Relaxed point defects in Ag2CdGeS4 (Pna21)

Each is one defect in a periodic cell, named by the atoms that it adds and removes. Nearby atoms may have rearranged, and its site needn't be the most stable one. Unless it was free, the lattice is the bulk crystal's, which may come from another functional.

Mn in place of one Ge atom (Ag16Cd8Ge7MnS32, charge +3, atomic moments summing to 3.5 μB), loosely relaxed in r2SCAN:
64
Lattice="0 8.0412 -6.6386 0 8.0412 6.6386 13.8207 0 0" pbc="T T T"
S 2.236 7.79 -5.932
S 9.161 7.931 -5.933
Ag 2.241 8.079 -3.452
Ag 5.879 5.964 -3.376
Ag 12.701 6.09 -3.375
Cd 9.103 8.115 -3.371
Ge 5.662 10.021 -3.335
Ge 12.607 10.111 -3.319
S 4.65 3.834 -2.618
S 11.572 3.907 -2.613
S 4.654 8.141 -2.638
S 11.563 8.25 -2.613
S 0.897 10.02 -2.56
S 7.767 10.132 -2.565
S 4.637 11.884 -2.589
S 11.592 11.982 -2.611
S 1.22 6.04 -2.289
S 8.164 6.026 -2.246
Ag 4.696 4.051 -0.121
Cd 11.623 4.068 -0.054
Ge 1.222 5.988 -0.058
Cd 4.705 7.971 -0.082
Ag 11.588 8.079 -0.1
Ag 4.605 12.026 -0.071
Ag 1.086 1.943 -0.027
Ag 7.958 2.064 -0.043
Ge 8.161 6.068 -0.017
Ag 1.081 10.006 -0.034
Ag 7.96 10.095 -0.036
Cd 11.618 12.141 -0.04
Mn 1.242 14.047 -0.025
Ge 8.132 14.109 -0.019
S 2.265 4.139 0.675
S 9.174 4.195 0.707
S 12.949 6.094 0.73
S 2.26 7.828 0.702
S 9.172 7.94 0.705
S 2.192 12.233 0.691
S 9.165 12.241 0.7
S 6.025 14.008 0.741
S 13.042 14.143 0.741
S 6.057 5.983 0.763
S 5.657 2.026 1.071
S 12.616 1.998 1.083
S 5.656 10.039 1.066
S 12.616 10.073 1.086
Cd 2.207 3.981 3.22
Ag 9.169 4.023 3.211
Ag 12.815 6.094 3.244
Ag 2.179 7.964 3.19
Ag 9.142 12.039 3.204
Ag 5.846 5.971 3.285
Cd 9.129 8.096 3.27
Ge 5.658 9.998 3.301
Ge 12.612 10.09 3.323
Cd 2.208 11.998 3.267
S 4.625 8.139 4.018
S 11.586 8.225 4.047
S 0.904 9.977 4.079
S 7.765 10.098 4.068
S 8.142 6.023 4.388
S 1.22 6.017 4.471
Cd 4.709 8.001 6.574
Ag 11.586 8.017 6.572

Mn in place of one Ge atom (Ag16Cd8Ge7MnS32, charge +1, atomic moments summing to 2 μB), loosely relaxed in r2SCAN:
64
Lattice="0 8.0412 -6.6386 0 8.0412 6.6386 13.8207 0 0" pbc="T T T"
S 2.257 7.788 -5.951
S 9.182 7.932 -5.931
Ag 2.228 8.083 -3.472
Ag 12.715 6.112 -3.356
Cd 9.086 8.141 -3.38
Ag 5.886 5.968 -3.337
Ge 5.654 10.005 -3.33
Ge 12.594 10.125 -3.339
S 4.636 3.822 -2.64
S 11.559 3.916 -2.627
S 4.637 8.138 -2.63
S 11.554 8.268 -2.63
S 0.878 10.02 -2.571
S 4.63 11.874 -2.606
S 11.581 11.984 -2.615
S 7.745 10.127 -2.549
S 1.244 6.025 -2.288
S 8.187 6.057 -2.242
Ag 4.718 4.036 -0.141
Cd 11.622 4.098 -0.072
Ge 1.235 5.978 -0.055
Cd 4.735 7.939 -0.08
Ag 11.611 8.074 -0.122
Ag 4.607 12.009 -0.085
Cd 11.616 12.157 -0.051
Ag 1.086 1.927 -0.008
Ag 7.956 2.072 0.012
Ge 8.168 6.091 -0.014
Ag 1.068 9.969 -0.033
Ag 7.949 10.098 0.009
Mn 1.258 14.041 -0.021
Ge 8.147 14.12 -0.023
S 2.282 4.142 0.675
S 9.187 4.22 0.695
S 12.968 6.1 0.731
S 2.282 7.818 0.69
S 9.191 7.946 0.713
S 2.191 12.222 0.682
S 9.179 12.258 0.697
S 6.051 13.986 0.748
S 6.076 5.973 0.77
S 13.063 14.132 0.751
S 5.631 1.998 1.078
S 12.589 2.028 1.068
S 5.629 10.02 1.075
S 12.598 10.095 1.08
Cd 2.209 3.971 3.212
Ag 9.139 4.021 3.202
Ag 2.153 7.964 3.179
Ag 9.108 12.042 3.208
Ag 5.86 5.975 3.322
Ag 12.808 6.108 3.258
Cd 9.106 8.124 3.265
Ge 5.647 9.982 3.308
Ge 12.598 10.103 3.314
Cd 2.203 11.976 3.257
S 4.601 8.132 4.027
S 11.571 8.242 4.035
S 0.882 9.977 4.081
S 7.737 10.099 4.091
S 8.175 6.051 4.391
S 1.225 6.003 4.472
Cd 4.743 7.963 6.574
Ag 11.619 7.996 6.563

Mn in place of one Ge atom (Ag16Cd8Ge7MnS32, charge -1, atomic moments summing to 3.7 μB), relaxed in r2SCAN:
64
Lattice="0 8.0412 -6.6386 0 8.0412 6.6386 13.8207 0 0" pbc="T T T"
S 2.22 7.977 -5.992
S 9.172 7.935 -5.943
Ag 2.228 8.021 -3.516
Ag 5.851 5.948 -3.371
Cd 9.108 8.126 -3.395
Ge 5.685 9.996 -3.352
Ge 12.584 10.125 -3.313
Ag 12.694 6.076 -3.247
S 4.628 3.808 -2.649
S 11.517 3.875 -2.561
S 4.654 8.14 -2.64
S 11.528 8.281 -2.587
S 0.858 9.968 -2.579
S 7.781 10.119 -2.57
S 4.641 11.829 -2.625
S 11.598 11.994 -2.574
S 1.254 5.993 -2.277
S 8.156 6.064 -2.242
Ag 4.716 4 -0.142
Ge 1.264 5.97 -0.054
Cd 4.728 7.973 -0.088
Ag 11.634 8.022 -0.094
Ag 4.573 12.042 -0.088
Ag 0.992 2.006 -0.013
Ag 7.999 2.089 -0.025
Cd 11.641 4.129 -0.026
Ge 8.145 6.095 -0.01
Ag 0.97 9.922 -0.032
Ag 7.988 10.108 -0.014
Cd 11.679 12.249 0.005
Mn 1.278 14.024 -0.002
Ge 8.122 14.133 -0.024
S 2.283 7.837 0.637
S 2.29 4.126 0.659
S 9.183 4.244 0.711
S 9.188 7.934 0.716
S 2.176 12.025 0.659
S 9.175 12.276 0.669
S 6.016 14.023 0.712
S 6.051 5.974 0.757
S 13.01 6.092 0.793
S 12.986 14.154 0.91
S 5.696 1.982 1.06
S 12.505 2.037 1.099
S 5.676 10.034 1.055
S 12.491 10.085 1.102
Ag 2.181 8.028 3.124
Cd 2.188 3.933 3.205
Ag 9.18 4.039 3.234
Cd 2.171 11.961 3.159
Ag 9.12 12.087 3.168
Ag 5.813 5.957 3.326
Cd 9.138 8.125 3.278
Ge 5.672 9.992 3.285
Ge 12.58 10.092 3.326
Ag 12.962 6.093 3.378
S 4.633 8.157 3.996
S 11.582 8.207 4.035
S 0.852 9.988 4.081
S 7.771 10.122 4.062
S 1.469 5.994 4.366
S 8.145 6.065 4.383
Cd 4.616 7.995 6.57
Ag 11.646 7.968 6.559

Mn in place of one Ge atom (Ag16Cd8Ge7MnS32, charge -3, atomic moments summing to 3.8 μB), relaxed in r2SCAN:
64
Lattice="0 8.0412 -6.6386 0 8.0412 6.6386 13.8207 0 0" pbc="T T T"
S 9.171 7.954 -6.004
S 2.336 7.914 -5.852
Cd 9.108 8.134 -3.461
Ag 5.893 5.947 -3.407
Ag 2.237 8.062 -3.382
Ag 12.72 6.062 -3.332
Ge 5.683 9.992 -3.319
Ge 12.591 10.107 -3.32
S 4.671 3.829 -2.593
S 11.527 3.864 -2.577
S 4.689 8.128 -2.588
S 11.531 8.267 -2.612
S 4.599 11.807 -2.614
S 11.564 11.955 -2.596
S 0.851 10.01 -2.538
S 7.78 10.112 -2.55
S 8.206 6.07 -2.396
S 1.243 5.978 -2.289
Ag 4.715 4.004 -0.088
Ge 1.236 5.971 -0.068
Ag 11.611 8.056 -0.11
Ag 4.651 12.036 -0.111
Ge 8.135 14.141 -0.054
Ag 1.087 1.852 0.031
Ag 8.027 2.121 -0.029
Cd 11.634 4.06 -0.032
Ge 8.127 6.101 -0.028
Cd 4.687 7.939 -0.023
Ag 1.031 10.102 0.012
Ag 7.96 10.058 -0.016
Cd 11.637 12.217 -0.027
Mn 1.257 14.001 -0.023
Cd 4.647 16.065 -0.013
S 2.245 4.109 0.628
S 2.215 7.867 0.607
S 9.141 12.255 0.607
S 9.24 4.173 0.749
S 12.962 6.082 0.714
S 6.035 14.027 0.683
S 9.236 8.023 0.769
S 2.335 12.057 0.788
S 12.869 14.139 0.826
S 5.938 5.971 0.859
S 5.735 1.995 1.096
S 12.588 2.011 1.092
S 5.673 10.009 1.095
S 12.54 10.088 1.088
Ag 2.2 8.014 3.108
Ag 9.146 12.086 3.105
Cd 2.142 3.989 3.172
Ag 9.145 4.037 3.235
Cd 2.216 11.923 3.237
Ag 12.82 6.066 3.298
Cd 9.133 8.168 3.266
Ge 5.678 10.005 3.318
Ge 12.595 10.091 3.311
Ag 5.76 5.976 3.383
S 11.578 8.219 4.01
S 4.61 8.196 4.051
S 0.848 9.963 4.11
S 7.776 10.146 4.081
S 1.308 6.008 4.263
S 8.135 6.087 4.351
Ag 11.647 8.009 6.503

Mn in place of one Ge atom (Ag16Cd8Ge7MnS32, charge -2, atomic moments summing to 4.5 μB), relaxed in r2SCAN:
64
Lattice="0 8.0412 -6.6386 0 8.0412 6.6386 13.8207 0 0" pbc="T T T"
S 9.157 7.938 -5.939
S 2.318 7.964 -5.891
Ag 5.842 5.947 -3.382
Ag 2.237 8.054 -3.435
Cd 9.118 8.129 -3.396
Ag 12.727 6.06 -3.314
Ge 5.689 10.007 -3.337
Ge 12.578 10.115 -3.321
S 4.667 3.804 -2.601
S 11.518 3.876 -2.574
S 4.688 8.145 -2.607
S 11.534 8.258 -2.604
S 7.791 10.123 -2.566
S 4.622 11.829 -2.629
S 11.554 11.967 -2.604
S 0.836 9.99 -2.547
S 1.265 5.979 -2.286
S 8.152 6.067 -2.247
Ag 4.714 3.997 -0.098
Ge 1.267 5.967 -0.069
Cd 4.716 7.982 -0.059
Ag 11.638 8.035 -0.109
Ag 4.639 12.041 -0.105
Ag 1.041 1.918 0.028
Ag 8.027 2.092 -0.031
Cd 11.664 4.108 -0.045
Ge 8.147 6.094 -0.016
Ag 1.018 10.026 0.01
Ag 7.993 10.095 -0.026
Cd 11.64 12.232 -0.031
Mn 1.253 14.012 0.002
Ge 8.119 14.134 -0.018
S 2.276 4.111 0.641
S 2.267 7.85 0.616
S 9.199 4.252 0.7
S 12.996 6.092 0.742
S 9.195 7.929 0.707
S 9.145 12.266 0.67
S 6.021 14.03 0.711
S 6.061 5.981 0.77
S 2.312 12.022 0.759
S 12.855 14.153 0.84
S 5.745 1.998 1.08
S 12.52 2.029 1.089
S 5.709 10.018 1.079
S 12.502 10.087 1.086
Ag 2.165 8.021 3.116
Cd 2.141 3.968 3.194
Ag 9.153 4.047 3.217
Cd 2.201 11.921 3.205
Ag 9.126 12.092 3.166
Ag 5.791 5.962 3.342
Ag 12.87 6.08 3.323
Cd 9.126 8.125 3.265
Ge 5.682 9.989 3.304
Ge 12.579 10.093 3.31
S 4.625 8.166 4.011
S 11.555 8.215 3.998
S 0.829 9.971 4.109
S 7.788 10.12 4.068
S 1.341 5.999 4.278
S 8.136 6.071 4.385
Ag 11.619 8.002 6.502
Cd 4.634 8.021 6.596

Mn in place of one Ge atom (Ag16Cd8Ge7MnS32, atomic moments summing to 2.9 μB), loosely relaxed in r2SCAN:
64
Lattice="0 8.0412 -6.6386 0 8.0412 6.6386 13.8207 0 0" pbc="T T T"
S 2.196 7.911 -5.918
S 9.166 7.943 -5.929
Ag 2.241 8.068 -3.444
Cd 9.09 8.133 -3.38
Ag 5.871 5.95 -3.346
Ag 12.724 6.106 -3.334
Ge 5.673 9.994 -3.341
Ge 12.58 10.129 -3.327
S 4.625 3.808 -2.644
S 11.549 3.914 -2.617
S 4.655 8.134 -2.617
S 11.537 8.271 -2.62
S 0.851 9.99 -2.564
S 7.763 10.126 -2.553
S 4.64 11.847 -2.63
S 11.58 11.988 -2.586
S 1.255 6.002 -2.285
S 8.176 6.052 -2.242
Ag 4.726 4.017 -0.142
Cd 11.619 4.129 -0.07
Ge 1.247 5.964 -0.058
Cd 4.721 7.946 -0.068
Ag 11.623 8.074 -0.119
Ag 4.647 11.999 -0.11
Ag 1.02 1.98 -0.018
Ag 7.96 2.087 0.001
Ge 8.156 6.094 -0.012
Ag 1.049 9.929 -0.026
Ag 7.983 10.119 0.008
Cd 11.686 12.252 -0.017
Mn 1.302 14.037 -0.007
Ge 8.136 14.133 -0.02
Cd 4.635 15.994 -0.036
S 2.221 12.102 0.618
S 2.287 4.126 0.659
S 9.18 4.231 0.702
S 12.981 6.106 0.741
S 2.278 7.804 0.701
S 9.192 7.939 0.715
S 9.2 12.283 0.682
S 6.038 13.997 0.739
S 6.067 5.967 0.772
S 13.055 14.221 0.798
S 5.647 1.973 1.07
S 12.536 2.06 1.082
S 5.666 10.005 1.077
S 12.562 10.111 1.079
Cd 2.203 3.915 3.194
Ag 9.156 4.027 3.214
Ag 2.135 7.953 3.202
Cd 2.194 11.977 3.161
Ag 9.11 12.046 3.187
Ag 5.838 5.977 3.334
Ag 12.861 6.086 3.284
Cd 9.121 8.127 3.27
Ge 5.651 9.977 3.307
Ge 12.596 10.107 3.307
S 4.6 8.138 4.034
S 11.583 8.234 4.02
S 0.877 9.992 4.069
S 7.746 10.105 4.086
S 1.306 5.912 4.427
S 8.162 6.058 4.389
Ag 11.601 8.03 6.547

Mn in place of one Ge atom (Ag16Cd8Ge7MnS32, charge +2, atomic moments summing to 1.2 μB), relaxed in r2SCAN:
64
Lattice="0 8.0412 -6.6386 0 8.0412 6.6386 13.8207 0 0" pbc="T T T"
S 2.235 7.796 -5.947
S 9.167 7.914 -5.926
Ag 2.241 8.096 -3.48
Ag 12.691 6.104 -3.369
Cd 9.094 8.139 -3.371
Ge 12.612 10.121 -3.352
Ag 5.908 5.986 -3.331
Ge 5.662 10.018 -3.332
S 4.654 3.841 -2.633
S 11.565 3.9 -2.621
S 4.644 8.15 -2.633
S 11.566 8.269 -2.625
S 0.891 10.029 -2.571
S 4.644 11.884 -2.591
S 11.597 11.981 -2.616
S 7.757 10.126 -2.546
S 1.231 6.038 -2.322
S 8.204 6.047 -2.247
Ag 4.71 4.054 -0.134
Cd 11.628 4.096 -0.062
Ge 1.233 5.993 -0.084
Cd 4.731 7.943 -0.085
Ag 11.586 8.091 -0.116
Ag 4.591 12.016 -0.068
Cd 11.595 12.146 -0.053
Ag 1.085 1.935 -0.016
Ag 7.958 2.05 0.007
Ge 8.171 6.081 -0.018
Ag 1.07 9.987 -0.031
Ag 7.938 10.078 -0.006
Mn 1.239 14.038 -0.027
Ge 8.132 14.096 -0.025
S 2.269 4.148 0.663
S 9.185 4.208 0.703
S 12.971 6.117 0.727
S 2.269 7.829 0.689
S 9.186 7.942 0.731
S 2.178 12.205 0.684
S 9.161 12.239 0.71
S 6.081 5.98 0.775
S 6.034 13.991 0.756
S 13.029 14.129 0.751
S 5.632 2.016 1.072
S 12.592 2.009 1.053
S 5.626 10.029 1.074
S 12.616 10.091 1.076
Cd 2.23 3.977 3.203
Ag 9.153 4.011 3.206
Ag 2.168 7.948 3.184
Ag 9.119 12.031 3.214
Ag 5.865 5.988 3.316
Ag 12.818 6.099 3.252
Cd 9.112 8.118 3.288
Ge 5.64 9.99 3.31
Ge 12.617 10.097 3.318
Cd 2.214 11.981 3.267
S 4.602 8.139 4.042
S 11.591 8.231 4.04
S 0.899 9.969 4.082
S 7.737 10.101 4.096
S 8.177 6.036 4.387
S 1.216 6.008 4.455
Cd 4.73 7.978 6.586
Ag 11.582 7.985 6.555
